Relaxed structures from a DFT study of C on Si's site next to interstitial H in SiGe (F-43m)

They can include metastable forms and reference structures, such as a clean host or a free molecule. Learned potentials proposed many of the starting structures, and made any amorphous part.

A periodic cell (CGe128HSi127, net moment 1 μB), relaxed in HSE06:
257
Lattice="-11.1025 11.1025 11.1025 11.1025 -11.1025 11.1025 11.1025 11.1025 -11.1025" pbc="T T T"
Si 9.714 9.714 -9.71
Ge 8.324 8.326 -8.322
Ge 11.097 11.103 -8.32
Si 6.935 9.715 -6.93
Si 12.488 9.711 -6.939
Si 9.702 12.488 -6.927
Ge 11.098 8.321 -5.555
Ge 8.328 5.55 -5.55
Ge 5.545 8.333 -5.539
Ge 8.306 11.105 -5.529
Ge 5.547 13.882 -5.545
Si 4.166 4.168 -4.162
Si 9.715 4.162 -4.163
Si 6.938 6.94 -4.162
Si 12.489 6.906 -4.195
Si 9.71 9.712 -4.162
Si 4.159 15.262 -4.152
Si 4.154 9.724 -4.147
Si 6.906 12.491 -4.13
Ge 2.779 2.777 -2.776
Ge 8.327 2.776 -2.778
Ge 13.877 2.775 -2.776
Ge 16.649 5.548 -2.783
Ge 5.547 5.559 -2.772
Ge 11.101 5.551 -2.778
Ge 8.319 8.331 -2.772
Ge 13.875 8.305 -2.796
Ge 11.101 11.099 -2.776
Ge 2.766 13.873 -2.758
Ge 8.324 13.879 -2.774
Ge 2.764 8.382 -2.721
Ge 5.496 11.114 -2.721
Si 9.713 1.387 -1.388
Si 15.264 1.392 -1.384
Si 20.815 1.388 -1.389
Si 1.388 4.164 -1.388
Si 6.937 4.165 -1.389
Si 12.49 4.165 -1.388
Si 4.157 6.949 -1.382
Si 9.713 6.941 -1.389
Si 6.929 9.72 -1.382
Si 12.492 9.703 -1.399
Si 4.159 18.03 -1.383
Si 1.388 9.788 -1.289
Si 4.09 12.49 -1.289
Ge 13.868 0.01 0.001
Ge 19.431 0.002 0.006
Ge 5.552 2.774 -0.002
Ge 11.099 2.779 0
Ge 16.655 2.778 0.002
Ge 2.775 5.552 0.001
Ge 8.325 5.553 -0.001
Ge 13.882 5.552 -0.001
Ge 0.002 8.324 0.002
Ge 5.547 8.331 0.005
Ge 11.104 8.326 -0.002
Ge 8.326 11.103 0.001
Ge 5.554 13.876 0.002
Ge 2.766 16.637 0.006
Ge -0.001 19.431 0
Ge 2.704 11.173 0.251
H 1.006 12.872 1.007
Si 15.251 -1.373 1.392
Si 1.381 1.385 1.382
Si 6.938 1.385 1.387
Si 12.484 1.394 1.391
Si 18.041 1.389 1.392
Si -1.389 4.164 1.389
Si 4.162 4.16 1.384
Si 9.712 4.165 1.388
Si 15.277 4.176 1.39
Si 1.393 6.94 1.394
Si 6.937 6.941 1.389
Si 12.493 6.939 1.387
Si 4.179 9.699 1.431
Si 9.717 9.716 1.384
Si -1.29 9.788 1.388
Si 6.938 12.484 1.394
Si 4.09 15.168 1.388
Si 1.384 18.037 1.385
C 1.643 12.235 1.644
Ge 0.251 11.173 2.705
Ge 2.704 13.627 2.705
Ge 13.876 -2.775 2.78
Ge 5.55 -0.004 2.775
Ge 11.097 -0.006 2.776
Ge 16.653 0.001 2.78
Ge -2.777 2.777 2.78
Ge 2.766 2.775 2.766
Ge 8.329 2.77 2.774
Ge 13.884 2.781 2.776
Ge 5.556 5.542 2.772
Ge 11.107 5.549 2.774
Ge 0 5.552 2.775
Ge 2.799 8.296 2.8
Ge 8.336 8.322 2.772
Ge -2.722 8.382 2.764
Ge 5.582 11.079 2.8
Ge -2.759 13.873 2.767
Ge 0.005 16.637 2.767
Ge 5.496 16.599 2.764
Ge 2.772 19.425 2.773
Si 4.149 1.384 4.149
Si -1.29 12.49 4.09
Si 1.388 15.168 4.09
Si 9.71 -4.164 4.167
Si 15.265 -4.16 4.172
Si 6.935 -1.396 4.163
Si 12.488 -1.387 4.168
Si 9.714 1.383 4.164
Si 15.265 1.39 4.168
Si -4.163 4.168 4.167
Si 1.384 4.16 4.163
Si 6.939 4.157 4.158
Si 12.495 4.164 4.164
Si -1.383 6.949 4.158
Si 4.178 6.914 4.179
Si 9.72 6.938 4.158
Si -4.147 9.724 4.155
Si 1.43 9.699 4.18
Si 6.964 9.699 4.179
Si 4.179 12.448 4.18
Si -4.153 15.262 4.159
Si 6.929 15.26 4.158
Si -1.384 18.03 4.159
Si 4.154 18.025 4.155
Ge 5.545 -2.788 5.545
Ge 5.529 2.777 5.529
Ge 11.102 2.776 5.55
Ge -2.773 5.559 5.547
Ge 8.324 5.554 5.541
Ge -5.539 8.333 5.545
Ge 0.004 8.331 5.548
Ge 11.101 8.349 5.529
Ge -2.722 11.114 5.496
Ge -5.546 13.882 5.548
Ge 5.547 13.874 5.548
Ge 2.764 16.599 5.496
Ge 13.875 -5.53 5.573
Ge 11.098 -2.772 5.557
Ge 2.774 -0.004 5.551
Ge 8.324 -0.004 5.552
Ge 13.874 0.003 5.556
Ge -0.003 2.774 5.553
Ge 2.771 5.542 5.557
Ge 13.882 5.553 5.552
Ge 5.558 8.32 5.559
Ge 2.799 11.079 5.583
Ge 8.336 11.106 5.557
Ge 0.002 13.876 5.555
Si 9.713 -6.937 6.937
Si 6.938 -4.164 6.938
Si 4.163 -1.396 6.936
Si 1.386 1.385 6.939
Si 6.905 1.385 6.906
Si 12.487 1.391 6.944
Si -1.39 4.165 6.937
Si 4.157 4.157 6.94
Si 9.709 4.169 6.926
Si -4.163 6.94 6.938
Si 1.388 6.941 6.938
Si 6.943 6.935 6.943
Si 12.493 6.972 6.906
Si -6.931 9.715 6.936
Si -1.383 9.72 6.929
Si 9.72 9.721 6.94
Si -4.131 12.491 6.907
Si 1.394 12.484 6.939
Si 6.937 12.49 6.938
Si 4.157 15.26 6.929
Si 12.489 -4.131 6.972
Si 9.718 -1.383 6.951
Si 4.178 9.699 6.965
Ge 8.325 -8.325 8.326
Ge 11.101 -5.548 8.328
Ge 8.328 -2.776 8.328
Ge 5.551 -0.004 8.325
Ge 11.107 0.009 8.344
Ge 2.774 2.77 8.33
Ge 8.278 2.788 8.279
Ge -5.551 5.55 8.328
Ge -0.002 5.553 8.326
Ge 5.541 5.554 8.325
Ge 11.089 5.6 8.279
Ge -8.323 8.326 8.325
Ge -2.773 8.331 8.32
Ge 2.771 8.322 8.336
Ge 8.324 8.337 8.325
Ge -5.53 11.105 8.307
Ge 0 11.103 8.326
Ge 5.556 11.106 8.336
Si 6.937 -6.937 9.713
Si 4.166 -4.164 9.711
Si 9.715 -4.164 9.716
Si 6.95 -1.383 9.719
Si -1.389 1.387 9.714
Si 4.164 1.383 9.715
Si 9.652 1.397 9.653
Si -4.163 4.162 9.716
Si 1.388 4.165 9.713
Si 6.926 4.169 9.709
Si 12.481 4.226 9.653
Si -1.39 6.941 9.713
Si 4.157 6.938 9.721
Si 9.709 6.952 9.709
Si -9.71 9.714 9.715
Si -4.163 9.712 9.711
Si 1.384 9.716 9.718
Si 6.939 9.721 9.721
Si -6.927 12.488 9.703
Ge 10.856 3.022 10.857
Ge 11.099 -8.326 11.099
Ge 8.327 -5.548 11.102
Ge 5.557 -2.772 11.099
Ge 2.775 -0.006 11.098
Ge 8.344 0.009 11.108
Ge -0.001 2.779 11.099
Ge 5.549 2.776 11.103
Ge 2.774 5.549 11.108
Ge -2.779 5.551 11.102
Ge 8.278 5.6 11.09
Ge -5.556 8.321 11.099
Ge -0.003 8.326 11.105
Ge 5.529 8.349 11.102
Ge -8.321 11.103 11.098
Ge -2.777 11.099 11.102
Si 6.971 -4.131 12.49
Si 4.167 -1.387 12.489
Si 1.39 1.394 12.484
Si 6.944 1.391 12.487
Si -1.389 4.165 12.491
Si 4.164 4.164 12.495
Si 9.652 4.226 12.482
Si -4.196 6.906 12.49
Si 1.386 6.939 12.494
Si 6.905 6.972 12.494
Si -6.94 9.711 12.489
Si -1.4 9.703 12.493
Ge 5.573 -5.53 13.876
Ge 2.779 -2.775 13.877
Ge 0.001 0.01 13.869
Ge 5.556 0.003 13.875
Ge -2.777 2.775 13.878
Ge 2.775 2.781 13.885
Ge -0.002 5.552 13.882
Ge 5.551 5.553 13.883
Ge -2.797 8.305 13.876
Si 4.172 -4.16 15.266
Si 1.391 -1.373 15.252
Si -1.385 1.392 15.265
Si 4.167 1.39 15.266
Si 1.389 4.176 15.278
Ge -2.783 5.548 16.65
Ge 2.779 0.001 16.653
Ge 0.002 2.778 16.656
Si 1.391 1.389 18.042
Ge 0.005 0.002 19.432

A periodic cell (CGe128HSi127, net moment 1 μB), relaxed in DD-r2SCAN (7.7% exact exchange):
257
Lattice="-11.0769 11.0769 11.0769 11.0769 -11.0769 11.0769 11.0769 11.0769 -11.0769" pbc="T T T"
Si 9.692 9.691 -9.687
Ge 8.306 8.306 -8.302
Ge 11.072 11.076 -8.3
Si 6.92 9.692 -6.913
Si 12.46 9.687 -6.922
Si 9.681 12.459 -6.91
Ge 8.309 5.537 -5.536
Ge 5.532 8.313 -5.525
Ge 11.073 8.301 -5.541
Ge 8.288 11.079 -5.516
Ge 5.535 13.849 -5.532
Si 4.157 4.157 -4.152
Si 9.694 4.152 -4.152
Si 6.922 6.923 -4.152
Si 12.461 6.89 -4.184
Si 9.689 9.688 -4.152
Si 4.145 9.7 -4.136
Si 6.892 12.461 -4.121
Si 4.15 15.226 -4.142
Ge 2.773 2.77 -2.769
Ge 8.309 2.769 -2.771
Ge 13.846 2.768 -2.769
Ge 5.535 5.545 -2.765
Ge 11.076 5.537 -2.771
Ge 16.611 5.535 -2.775
Ge 8.301 8.311 -2.765
Ge 13.844 8.286 -2.788
Ge 11.076 11.072 -2.769
Ge 2.76 13.841 -2.752
Ge 8.305 13.846 -2.767
Ge 2.758 8.361 -2.715
Ge 5.485 11.087 -2.715
Si 9.692 1.383 -1.384
Si 15.23 1.387 -1.38
Si 20.768 1.384 -1.385
Si 1.385 4.153 -1.385
Si 6.921 4.155 -1.385
Si 12.462 4.154 -1.384
Si 4.149 6.932 -1.378
Si 9.691 6.924 -1.385
Si 6.913 9.697 -1.378
Si 12.464 9.68 -1.395
Si 4.15 17.988 -1.38
Si 1.384 9.763 -1.288
Si 4.082 12.462 -1.288
Ge 13.837 0.008 0.002
Ge 19.387 0.001 0.006
Ge 5.54 2.766 -0.001
Ge 11.074 2.771 0
Ge 16.617 2.771 0.003
Ge 2.769 5.538 0.001
Ge 8.307 5.539 0
Ge 13.85 5.539 0
Ge 0.002 8.303 0.003
Ge 5.535 8.31 0.006
Ge 11.079 8.305 -0.001
Ge 8.307 11.077 0.001
Ge 5.542 13.843 0.003
Ge 2.76 16.598 0.005
Ge 0 19.385 0.001
Ge 2.701 11.145 0.246
H 1.003 12.843 1.004
Si 15.217 -1.372 1.389
Si 1.379 1.381 1.38
Si 6.923 1.38 1.384
Si 12.456 1.389 1.388
Si 18 1.385 1.389
Si 4.153 4.15 1.382
Si -1.385 4.153 1.386
Si 9.691 4.155 1.386
Si 15.243 4.165 1.388
Si 1.391 6.922 1.392
Si 6.922 6.923 1.386
Si 12.465 6.922 1.384
Si 4.17 9.675 1.427
Si 9.696 9.693 1.382
Si -1.289 9.763 1.384
Si 6.923 12.455 1.392
Si 4.083 15.134 1.384
Si 1.382 17.994 1.383
C 1.641 12.205 1.642
Ge 0.245 11.145 2.702
Ge 2.701 13.601 2.702
Ge 13.845 -2.769 2.774
Ge 5.538 -0.005 2.769
Ge 11.072 -0.007 2.77
Ge 16.615 0 2.774
Ge -2.77 2.77 2.774
Ge 2.761 2.767 2.761
Ge 8.31 2.763 2.769
Ge 13.853 2.773 2.77
Ge 0.001 5.538 2.77
Ge 5.544 5.529 2.767
Ge 11.082 5.535 2.769
Ge 2.792 8.277 2.793
Ge 8.317 8.302 2.767
Ge -2.716 8.361 2.759
Ge 5.569 11.053 2.793
Ge -2.753 13.841 2.761
Ge 0.004 16.598 2.761
Ge 5.485 16.561 2.759
Ge 2.766 19.379 2.767
Si 4.141 1.38 4.141
Si 6.924 4.147 4.149
Si -1.379 6.932 4.149
Si 9.699 6.922 4.149
Si -4.137 9.7 4.146
Si -1.289 12.462 4.083
Si 1.384 15.134 4.083
Si 6.913 15.224 4.149
Si 4.145 17.983 4.146
Si 9.689 -4.156 4.158
Si 15.23 -4.151 4.163
Si 6.92 -1.394 4.154
Si 12.46 -1.385 4.159
Si 9.692 1.379 4.156
Si 15.231 1.386 4.159
Si 1.381 4.15 4.154
Si -4.153 4.157 4.158
Si 12.466 4.153 4.156
Si 4.169 6.898 4.17
Si 1.426 9.675 4.171
Si 6.948 9.677 4.17
Si 4.17 12.419 4.171
Si -4.143 15.226 4.151
Si -1.381 17.988 4.151
Ge 5.533 -2.782 5.533
Ge 11.073 -2.766 5.545
Ge 2.768 -0.005 5.539
Ge 8.306 -0.005 5.54
Ge 13.843 0.002 5.544
Ge -0.002 2.766 5.541
Ge 5.518 2.769 5.519
Ge 11.077 2.769 5.538
Ge -2.766 5.545 5.535
Ge 2.766 5.529 5.545
Ge 8.305 5.54 5.529
Ge 13.851 5.54 5.54
Ge -5.526 8.313 5.533
Ge 0.005 8.31 5.536
Ge 5.546 8.3 5.547
Ge 11.077 8.328 5.519
Ge -2.716 11.087 5.486
Ge 8.317 11.08 5.545
Ge -5.533 13.849 5.536
Ge 0.002 13.843 5.543
Ge 5.535 13.841 5.536
Ge 2.758 16.561 5.486
Ge 13.844 -5.519 5.561
Ge 2.792 11.053 5.57
Si 9.691 -6.922 6.922
Si 6.922 -4.156 6.923
Si 4.153 -1.394 6.921
Si 9.696 -1.381 6.935
Si 1.383 1.38 6.924
Si 6.892 1.381 6.893
Si 12.459 1.387 6.929
Si 4.148 4.147 6.925
Si -1.386 4.155 6.922
Si 9.687 4.159 6.911
Si -4.152 6.923 6.923
Si 1.385 6.923 6.923
Si 6.927 6.918 6.928
Si 12.465 6.953 6.893
Si -6.914 9.692 6.921
Si -1.379 9.697 6.914
Si 4.169 9.677 6.948
Si 9.699 9.697 6.925
Si -4.122 12.461 6.893
Si 1.391 12.455 6.924
Si 6.922 12.46 6.923
Si 4.149 15.224 6.914
Si 12.461 -4.123 6.956
Ge 8.307 -8.307 8.307
Ge 11.076 -5.537 8.309
Ge 8.309 -2.771 8.31
Ge 5.539 -0.005 8.307
Ge 11.081 0.009 8.325
Ge 2.768 2.763 8.311
Ge 8.262 2.781 8.262
Ge -5.537 5.537 8.31
Ge -0.001 5.539 8.307
Ge 5.528 5.54 8.306
Ge 11.064 5.584 8.262
Ge -8.303 8.306 8.307
Ge -2.766 8.311 8.302
Ge 2.766 8.302 8.318
Ge 8.305 8.317 8.306
Ge -5.517 11.079 8.289
Ge 0.001 11.077 8.308
Ge 5.544 11.08 8.318
Si 9.634 1.394 9.634
Si 12.452 4.212 9.634
Si 6.921 -6.922 9.692
Si 4.157 -4.156 9.689
Si 9.694 -4.155 9.694
Si 6.934 -1.381 9.697
Si -1.385 1.383 9.692
Si 4.155 1.379 9.693
Si -4.153 4.152 9.694
Si 1.385 4.155 9.692
Si 6.91 4.159 9.687
Si -1.386 6.924 9.692
Si 4.148 6.922 9.699
Si 9.687 6.936 9.687
Si -9.687 9.691 9.693
Si -4.153 9.688 9.689
Si 1.381 9.693 9.696
Si 6.924 9.697 9.699
Si -6.911 12.459 9.682
Ge 10.843 3.002 10.844
Ge 11.074 -8.308 11.075
Ge 8.309 -5.537 11.077
Ge 5.544 -2.766 11.074
Ge 2.769 -0.007 11.073
Ge 8.324 0.009 11.082
Ge 0 2.771 11.075
Ge 5.537 2.769 11.078
Ge -2.772 5.537 11.077
Ge 2.768 5.535 11.083
Ge 8.262 5.584 11.065
Ge -5.542 8.301 11.074
Ge -0.002 8.305 11.08
Ge 5.518 8.328 11.077
Ge -8.301 11.076 11.073
Ge -2.77 11.072 11.077
Si 6.955 -4.123 12.462
Si 4.158 -1.385 12.461
Si 1.387 1.389 12.457
Si 6.928 1.387 12.459
Si -1.385 4.154 12.463
Si 4.155 4.153 12.467
Si 9.634 4.212 12.452
Si -4.185 6.89 12.462
Si 1.383 6.922 12.466
Si 6.892 6.953 12.466
Si -6.923 9.687 12.461
Si -1.396 9.68 12.464
Ge 5.56 -5.519 13.845
Ge 2.773 -2.769 13.846
Ge 0.001 0.008 13.838
Ge 5.543 0.002 13.844
Ge -2.77 2.768 13.847
Ge -2.789 8.286 13.845
Ge 2.769 2.773 13.853
Ge -0.001 5.539 13.851
Ge 5.539 5.54 13.852
Si 4.163 -4.151 15.231
Si 1.389 -1.372 15.218
Si -1.381 1.387 15.231
Si 4.158 1.386 15.231
Si 1.387 4.165 15.243
Ge 2.773 0 16.616
Ge 0.002 2.771 16.618
Ge -2.776 5.535 16.612
Si 1.388 1.385 18.001
Ge 0.005 0.001 19.388

A periodic cell (CGe128HSi127, net moment 1 μB), relaxed in r2SCAN:
257
Lattice="-11.0934 11.0934 11.0934 11.0934 -11.0934 11.0934 11.0934 11.0934 -11.0934" pbc="T T T"
Si 9.706 9.705 -9.701
Ge 8.318 8.319 -8.314
Ge 11.088 11.093 -8.312
Si 6.93 9.706 -6.924
Si 12.478 9.702 -6.932
Si 9.695 12.477 -6.92
Ge 8.321 5.545 -5.544
Ge 5.54 8.325 -5.533
Ge 11.089 8.314 -5.549
Ge 8.3 11.095 -5.524
Ge 5.543 13.87 -5.54
Si 4.163 4.163 -4.158
Si 9.707 4.158 -4.158
Si 6.932 6.934 -4.157
Si 12.479 6.901 -4.19
Si 9.702 9.703 -4.158
Si 4.151 9.715 -4.143
Si 6.902 12.48 -4.127
Si 4.156 15.249 -4.148
Ge 2.777 2.774 -2.773
Ge 8.32 2.773 -2.775
Ge 13.866 2.772 -2.773
Ge 11.092 5.545 -2.775
Ge 16.636 5.543 -2.779
Ge 5.542 5.553 -2.769
Ge 8.312 8.323 -2.769
Ge 13.864 8.298 -2.792
Ge 11.092 11.089 -2.773
Ge 2.764 13.862 -2.756
Ge 8.317 13.867 -2.771
Ge 2.762 8.373 -2.719
Ge 5.492 11.104 -2.719
Si 9.705 1.385 -1.386
Si 15.252 1.39 -1.382
Si 20.798 1.386 -1.387
Si 1.387 4.16 -1.386
Si 6.931 4.161 -1.387
Si 12.48 4.16 -1.386
Si 4.154 6.943 -1.38
Si 9.705 6.934 -1.387
Si 6.923 9.711 -1.38
Si 12.481 9.694 -1.397
Si 4.156 18.015 -1.382
Si 1.385 9.777 -1.29
Si 4.088 12.481 -1.29
Ge 13.857 0.008 0.002
Ge 19.415 0.001 0.007
Ge 5.548 2.771 -0.001
Ge 11.09 2.776 0.001
Ge 16.641 2.775 0.003
Ge 2.772 5.547 0.002
Ge 8.318 5.547 0
Ge 13.87 5.547 0
Ge 0.001 8.315 0.003
Ge 5.543 8.323 0.006
Ge 11.095 8.318 -0.001
Ge 8.319 11.093 0.002
Ge 5.55 13.864 0.003
Ge 2.764 16.623 0.005
Ge 0 19.414 0.001
Ge 2.705 11.161 0.245
H 1.002 12.864 1.003
Si 15.239 -1.374 1.392
Si 1.381 1.384 1.382
Si 6.933 1.382 1.387
Si 12.474 1.392 1.39
Si 18.026 1.387 1.391
Si -1.388 4.16 1.388
Si 4.158 4.156 1.384
Si 9.705 4.161 1.388
Si 15.265 4.171 1.39
Si 1.392 6.933 1.394
Si 6.932 6.934 1.389
Si 12.483 6.933 1.387
Si 4.176 9.69 1.43
Si 9.709 9.707 1.384
Si -1.292 9.777 1.387
Si 6.933 12.473 1.394
Si 4.088 15.157 1.387
Si 1.383 18.021 1.385
C 1.642 12.224 1.643
Ge 0.244 11.161 2.706
Ge 2.705 13.622 2.706
Ge 13.865 -2.773 2.779
Ge 5.545 -0.005 2.773
Ge 11.088 -0.007 2.774
Ge 16.639 0 2.779
Ge -2.775 2.774 2.778
Ge 2.764 2.772 2.766
Ge 8.322 2.767 2.773
Ge 13.873 2.777 2.774
Ge 0 5.547 2.774
Ge 5.552 5.537 2.771
Ge 11.098 5.543 2.773
Ge 2.796 8.289 2.797
Ge 8.329 8.314 2.771
Ge -2.721 8.373 2.763
Ge 5.576 11.07 2.797
Ge -2.757 13.862 2.765
Ge 8.319 13.865 2.774
Ge 0.004 16.623 2.765
Ge 5.492 16.586 2.763
Ge 2.77 19.408 2.771
Si 4.146 1.382 4.148
Si -1.292 12.481 4.09
Si 1.385 15.157 4.09
Si 9.702 -4.162 4.165
Si 15.252 -4.158 4.17
Si 6.93 -1.396 4.161
Si 12.478 -1.387 4.165
Si 9.706 1.381 4.162
Si 15.253 1.388 4.165
Si -4.159 4.163 4.164
Si 1.383 4.156 4.16
Si 6.934 4.153 4.155
Si 12.484 4.16 4.162
Si -1.381 6.943 4.156
Si 4.174 6.908 4.176
Si 9.712 6.932 4.155
Si -4.144 9.715 4.152
Si 1.428 9.69 4.177
Si 6.957 9.691 4.176
Si 4.176 12.438 4.177
Si -4.15 15.249 4.157
Si 6.923 15.247 4.156
Si -1.383 18.015 4.157
Si 4.151 18.01 4.152
Ge 5.54 -2.786 5.542
Ge 2.772 -0.005 5.547
Ge 8.318 -0.005 5.548
Ge -0.003 2.771 5.549
Ge 5.526 2.773 5.527
Ge 11.093 2.773 5.546
Ge 8.317 5.549 5.538
Ge 13.871 5.548 5.548
Ge -2.771 5.553 5.544
Ge -5.535 8.325 5.542
Ge 0.004 8.323 5.545
Ge 11.092 8.34 5.527
Ge -2.721 11.104 5.494
Ge -5.541 13.87 5.544
Ge 5.543 13.861 5.545
Ge 2.762 16.586 5.494
Ge 13.864 -5.527 5.569
Ge 11.089 -2.77 5.554
Ge 13.863 0.002 5.553
Ge 2.769 5.537 5.553
Ge 5.553 8.312 5.555
Ge 2.796 11.07 5.578
Ge 8.329 11.096 5.553
Ge 0.001 13.864 5.552
Si 9.705 -6.933 6.933
Si 6.932 -4.162 6.933
Si 4.159 -1.396 6.931
Si 9.71 -1.383 6.945
Si 1.385 1.383 6.934
Si 6.902 1.382 6.904
Si 12.477 1.389 6.94
Si -1.389 4.161 6.933
Si 4.154 4.153 6.935
Si 9.7 4.165 6.921
Si -4.159 6.934 6.933
Si 1.387 6.934 6.933
Si 6.937 6.929 6.938
Si 12.483 6.964 6.904
Si -6.925 9.706 6.931
Si -1.381 9.711 6.925
Si 9.712 9.712 6.935
Si -4.128 12.48 6.903
Si 1.392 12.473 6.934
Si 6.932 12.479 6.933
Si 4.154 15.247 6.925
Si 12.479 -4.13 6.967
Si 4.174 9.691 6.959
Ge 8.318 -8.32 8.32
Ge 11.092 -5.545 8.322
Ge 8.321 -2.775 8.322
Ge 5.547 -0.005 8.319
Ge 11.097 0.008 8.338
Ge 2.772 2.767 8.324
Ge 8.274 2.786 8.275
Ge -5.546 5.545 8.322
Ge -0.002 5.547 8.32
Ge 5.536 5.549 8.319
Ge 11.08 5.592 8.275
Ge -8.316 8.319 8.319
Ge -2.771 8.323 8.314
Ge 2.769 8.314 8.33
Ge 8.317 8.33 8.319
Ge -5.526 11.095 8.301
Ge 0 11.093 8.321
Ge 5.552 11.096 8.33
Si 9.648 1.396 9.65
Si 12.469 4.217 9.65
Si 6.931 -6.933 9.706
Si 4.163 -4.162 9.704
Si 9.707 -4.162 9.709
Si 6.944 -1.383 9.712
Si -1.387 1.385 9.707
Si 4.16 1.381 9.708
Si -4.16 4.158 9.709
Si 1.386 4.161 9.706
Si 6.919 4.165 9.702
Si -1.389 6.934 9.706
Si 4.154 6.932 9.714
Si 9.7 6.946 9.702
Si -9.702 9.705 9.708
Si -4.159 9.703 9.704
Si 1.383 9.707 9.711
Si 6.934 9.712 9.714
Si -6.922 12.477 9.696
Ge 10.861 3.005 10.862
Ge 11.09 -8.32 11.091
Ge 8.32 -5.545 11.094
Ge 5.552 -2.77 11.091
Ge 2.773 -0.007 11.09
Ge 8.336 0.008 11.099
Ge -0.001 2.776 11.091
Ge 5.545 2.773 11.095
Ge -2.776 5.545 11.094
Ge 2.772 5.543 11.1
Ge 8.274 5.592 11.082
Ge -5.551 8.314 11.091
Ge -0.003 8.318 11.097
Ge 5.526 8.34 11.094
Ge -8.314 11.093 11.09
Ge -2.775 11.089 11.093
Si 6.965 -4.13 12.48
Si 4.164 -1.387 12.479
Si 1.389 1.392 12.476
Si 6.938 1.389 12.478
Si -1.387 4.16 12.482
Si 4.16 4.16 12.486
Si 9.648 4.217 12.471
Si -4.192 6.901 12.48
Si 1.385 6.933 12.485
Si 6.902 6.964 12.485
Si -6.934 9.702 12.479
Si -1.399 9.694 12.483
Ge 5.568 -5.527 13.865
Ge 2.777 -2.773 13.867
Ge 0.001 0.008 13.859
Ge 5.551 0.002 13.865
Ge 2.773 2.777 13.874
Ge -0.002 5.547 13.872
Ge 5.547 5.548 13.873
Ge -2.794 8.298 13.865
Si 1.39 -1.374 15.241
Si 4.168 -4.158 15.254
Si -1.384 1.39 15.253
Si 4.164 1.388 15.254
Si 1.388 4.171 15.266
Ge 2.777 0 16.64
Ge 0.002 2.775 16.643
Ge -2.781 5.543 16.637
Si 1.39 1.387 18.028
Ge 0.005 0.001 19.417
